Relaxed structures from a DFT study of MoCl5 adsorbed on bare NiAl(110)

They can include metastable forms and reference structures, such as a clean host or a free molecule. Learned potentials proposed many of the starting structures, and made any amorphous part.

A slab (Al32Cl5MoNi32, net moment 2.9 μB), relaxed in r2SCAN+rVV10 with the first 32 atoms held:
70
Lattice="11.4299 0 0 -5.7149 8.0822 0 0 0 27" pbc="T T F"
Al 1.429 0 5
Al 4.286 0 5
Al 7.144 0 5
Al 10.001 0 5
Ni 0 2.021 5
Ni 2.857 2.021 5
Ni 5.715 2.021 5
Ni 8.572 2.021 5
Al -1.429 4.041 5
Al 1.429 4.041 5
Al 4.286 4.041 5
Al 7.144 4.041 5
Ni -2.857 6.062 5
Ni 0 6.062 5
Ni 2.857 6.062 5
Ni 5.715 6.062 5
Ni 0 0 7.021
Ni 2.857 0 7.021
Ni 5.715 0 7.021
Ni 8.572 0 7.021
Al -1.429 2.021 7.021
Al 1.429 2.021 7.021
Al 4.286 2.021 7.021
Al 7.144 2.021 7.021
Ni -2.857 4.041 7.021
Ni 0 4.041 7.021
Ni 2.857 4.041 7.021
Ni 5.715 4.041 7.021
Al -4.286 6.062 7.021
Al -1.429 6.062 7.021
Al 1.429 6.062 7.021
Al 4.286 6.062 7.021
Al 1.427 0.003 9.018
Al 10.003 0.003 9.016
Ni 0.002 2.018 8.978
Al -1.416 4.04 9.007
Al 1.416 4.043 9.008
Al 4.268 4.042 9.025
Al 7.162 4.04 9.024
Ni -0.001 6.064 8.978
Al -1.427 8.079 9.018
Al 1.427 8.079 9.017
Ni 2.879 2.022 9.055
Ni 5.713 2.026 9.061
Ni 8.55 2.021 9.06
Ni -2.88 6.061 9.055
Ni 2.88 6.06 9.059
Ni 5.717 6.056 9.058
Ni 2.858 0 10.892
Ni 5.717 0.022 10.895
Ni 8.573 -0.001 10.892
Ni -2.781 4.043 10.887
Ni 0 4.04 10.919
Ni 2.78 4.038 10.889
Ni 5.717 4.039 10.882
Ni 5.713 8.059 10.895
Al -1.384 2.003 11.109
Al 1.385 2.003 11.112
Al -1.385 6.078 11.112
Al 1.385 6.079 11.11
Al 4.284 2.031 11.301
Al 7.146 2.029 11.297
Al 4.285 6.05 11.297
Al 7.145 6.051 11.299
Mo 5.721 4.039 13.492
Cl 4.017 2.227 13.572
Cl 7.45 2.253 13.565
Cl 3.991 5.826 13.564
Cl -4.006 5.85 13.571
Cl 5.72 4.04 15.827

A slab (Al32Cl5MoNi32, net moment 2.5 μB), relaxed in rev-vdW-DF2 with the first 32 atoms held:
70
Lattice="11.5225 0 0 -5.7612 8.1476 0 0 0 27.2187" pbc="T T F"
Al 1.441 0 5.04
Al 4.321 0 5.04
Al 7.202 0 5.04
Al 10.082 0 5.04
Ni 0 2.037 5.04
Ni 2.88 2.037 5.04
Ni 5.761 2.037 5.04
Ni 8.641 2.037 5.04
Al -1.441 4.074 5.04
Al 1.441 4.074 5.04
Al 4.321 4.074 5.04
Al 7.202 4.074 5.04
Ni -2.88 6.111 5.04
Ni 0 6.111 5.04
Ni 2.88 6.111 5.04
Ni 5.761 6.111 5.04
Ni 0 0 7.078
Ni 2.88 0 7.078
Ni 5.761 0 7.078
Ni 8.641 0 7.078
Al -1.441 2.037 7.078
Al 1.441 2.037 7.078
Al 4.321 2.037 7.078
Al 7.202 2.037 7.078
Ni -2.88 4.074 7.078
Ni 0 4.074 7.078
Ni 2.88 4.074 7.078
Ni 5.761 4.074 7.078
Al -4.321 6.111 7.078
Al -1.441 6.111 7.078
Al 1.441 6.111 7.078
Al 4.321 6.111 7.078
Al 7.186 0.002 9.082
Al 10.069 0.002 9.101
Ni 0.003 2.029 9.134
Ni 2.859 2.035 9.124
Ni 5.76 2.042 9.052
Ni 8.663 2.035 9.132
Al -1.438 4.076 9.089
Al 1.438 4.076 9.091
Al 4.323 4.072 9.091
Al 7.199 4.073 9.089
Ni -2.902 6.113 9.132
Ni 0.001 6.106 9.052
Ni 2.902 6.113 9.124
Ni 5.758 6.119 9.134
Al -4.308 8.146 9.102
Al -1.425 8.147 9.081
Ni 0 0 11.011
Ni 2.953 0.003 10.971
Ni 5.761 0 11.016
Ni -2.881 4.074 10.981
Ni -0.002 4.058 10.986
Ni 2.881 4.074 10.983
Ni 5.763 4.091 10.986
Ni 2.808 8.145 10.971
Al 4.359 2.052 11.216
Al 7.162 2.052 11.215
Al -1.401 6.096 11.215
Al 1.402 6.097 11.217
Al 1.444 2.035 11.388
Al 10.078 2.036 11.386
Al -4.317 6.112 11.386
Al 4.317 6.113 11.388
Mo 0 0.001 13.543
Cl 1.695 1.809 13.681
Cl 9.802 1.784 13.677
Cl 4.067 6.339 13.68
Cl -4.041 6.364 13.677
Cl -0.001 0 15.884

A slab (Al32Cl5MoNi32, net moment 2.8 μB), relaxed in vdW-DF2 with the first 32 atoms held:
70
Lattice="11.7522 0 0 -5.8761 8.3101 0 0 0 27.7614" pbc="T T F"
Al 1.469 0 5.141
Al 4.407 0 5.141
Al 7.346 0 5.141
Al 10.283 0 5.141
Ni 0 2.078 5.141
Ni 2.938 2.078 5.141
Ni 5.876 2.078 5.141
Ni 8.814 2.078 5.141
Al -1.469 4.155 5.141
Al 1.469 4.155 5.141
Al 4.407 4.155 5.141
Al 7.346 4.155 5.141
Ni -2.938 6.233 5.141
Ni 0 6.233 5.141
Ni 2.938 6.233 5.141
Ni 5.876 6.233 5.141
Ni 0 0 7.219
Ni 2.938 0 7.219
Ni 5.876 0 7.219
Ni 8.814 0 7.219
Al -1.469 2.078 7.219
Al 1.469 2.078 7.219
Al 4.407 2.078 7.219
Al 7.346 2.078 7.219
Ni -2.938 4.155 7.219
Ni 0 4.155 7.219
Ni 2.938 4.155 7.219
Ni 5.876 4.155 7.219
Al -4.407 6.233 7.219
Al -1.469 6.233 7.219
Al 1.469 6.233 7.219
Al 4.407 6.233 7.219
Ni 5.874 2.084 9.219
Ni 0.002 6.226 9.219
Al 7.326 0.002 9.262
Al 10.276 0.002 9.302
Ni 0.002 2.07 9.297
Ni 2.915 2.076 9.291
Ni 8.838 2.076 9.296
Al -1.466 4.157 9.279
Al 1.467 4.158 9.281
Al 4.409 4.153 9.281
Al 7.342 4.154 9.279
Ni -2.962 6.235 9.296
Ni 2.961 6.235 9.291
Ni 5.873 6.24 9.297
Al -4.4 8.309 9.302
Al -1.45 8.309 9.262
Ni 3.022 0.003 11.191
Ni 5.876 0 11.243
Ni -0.001 4.123 11.222
Ni -2.938 4.155 11.209
Ni 2.938 4.155 11.213
Ni 5.877 4.188 11.222
Ni 2.854 8.308 11.191
Ni 0 0 11.254
Al 4.452 2.098 11.44
Al 7.3 2.098 11.44
Al -1.424 6.213 11.439
Al 1.424 6.213 11.44
Al 1.485 2.073 11.676
Al 10.267 2.074 11.673
Al -4.39 6.236 11.673
Al 4.39 6.238 11.676
Mo 0 0.001 14.024
Cl 1.749 1.863 14.011
Cl 9.995 1.856 14.008
Cl 4.128 6.448 14.011
Cl -4.12 6.455 14.008
Cl -0.001 0 16.402
